Relaxed surfaces of CaZrO2 (P63/mmc)

Miller indices refer to the conventional cell with roughly a = 3.2 Å, c = 10.8 Å. A slab's termination, or an adsorbate's site, needn't be the most stable one. Unless it was free, the lattice is the bulk crystal's, which may come from another functional.

A (0001) slab (4 Ca, 8 O and 4 Zr atoms), relaxed in r2SCAN:
16
Lattice="3.2015 0 0 0 5.5451 0 0 0 26.3443" pbc="T T F"
Ca 0 0.088 7.687
O 1.601 4.698 8.976
O 0 1.785 9.109
Zr 0 3.667 10.304
Zr 1.601 0.955 10.378
O 1.601 4.611 11.738
O 0 1.859 11.769
Ca 1.601 2.789 13.19
Ca 0 5.529 13.154
O 1.601 0.914 14.576
O 0 3.706 14.607
Zr 0 1.817 15.966
Zr 1.601 4.651 16.041
O 1.601 0.987 17.235
O 0 3.62 17.369
Ca 1.601 2.685 18.657
